Relaxed crystal structures

Cu4NiO5 (I4/m), relaxed in r2SCAN:
{"group": "I4/m", "cell": {"a": 7.012, "c": 3.929}, "sites": [["Ni", "2a", 0, 0, 0], ["Cu", "8h", 0.2102, 0.4224, 0], ["O", "2b", 0, 0, 0.5], ["O", "8h", 0.288, 0.0347, 0]]}

Cu4NiO5 (C2/m), relaxed in r2SCAN:
{"group": "I2/m", "cell": {"a": 6.41, "b": 3.963, "c": 7.781, "beta": 98.21}, "sites": [["Ni", "2a", 0, 0, 0], ["Cu", "4i", 0.2034, 0, 0.3915], ["Cu", "4i", 0.3974, 0, 0.7975], ["O", "2b", 0, 0.5, 0], ["O", "4i", 0.3082, 0, 0.1031], ["O", "4i", 0.9124, 0, 0.2641]]}

Cu4NiO5 (Pmmn), relaxed in r2SCAN:
{"group": "Pmmn", "origin": 2, "cell": {"a": 15.801, "b": 3.949, "c": 3.202}, "sites": [["Cu", "4f", 0.1532, 0.25, 0.5069], ["Cu", "4f", 0.053, 0.75, 0.1529], ["Ni", "2b", 0.25, 0.75, -0.0407], ["O", "2a", 0.25, 0.25, 0.8679], ["O", "4f", 0.1612, 0.75, 0.4366], ["O", "4f", 0.0543, 0.25, 0.1385]]}

Cu4NiO5 (C2/m), relaxed in r2SCAN:
{"group": "C2/m", "cell": {"a": 15.786, "b": 3.967, "c": 3.159, "beta": 93.65}, "sites": [["Ni", "2a", 0, 0, 0], ["Cu", "4i", 0.5954, 0, 0.4351], ["Cu", "4i", 0.1968, 0, 0.8308], ["O", "2b", 0, 0.5, 0], ["O", "4i", 0.0883, 0, 0.5177], ["O", "4i", 0.695, 0, 0.8487]]}

Cu2NiO3 (C2/m), relaxed in r2SCAN:
{"group": "C2/m", "cell": {"a": 9.327, "b": 4.013, "c": 3.109, "beta": 97.06}, "sites": [["Ni", "2a", 0, 0, 0], ["Cu", "4i", 0.6613, 0, 0.6466], ["O", "2b", 0, 0.5, 0], ["O", "4i", 0.1519, 0, 0.5719]]}

Cu4NiO5 (C2/m), relaxed in r2SCAN:
{"group": "C2/m", "cell": {"a": 9.904, "b": 2.786, "c": 7.705, "beta": 102.01}, "sites": [["Ni", "2a", 0, 0, 0], ["Cu", "4i", 0.2193, 0, 0.8175], ["Cu", "4i", 0.4283, 0, 0.6334], ["O", "2c", 0, 0, 0.5], ["O", "4i", 0.1517, 0, 0.235], ["O", "4i", 0.6046, 0, 0.8848]]}

Cu2NiO3 (Cccm), relaxed in r2SCAN:
{"group": "Cccm", "cell": {"a": 12.285, "b": 3.993, "c": 5.07}, "sites": [["Ni", "4e", 0.25, 0.25, 0], ["Cu", "8l", 0.412, 0.7409, 0], ["O", "8g", 0.3265, 0, 0.25], ["O", "4a", 0, 0, 0.25]]}
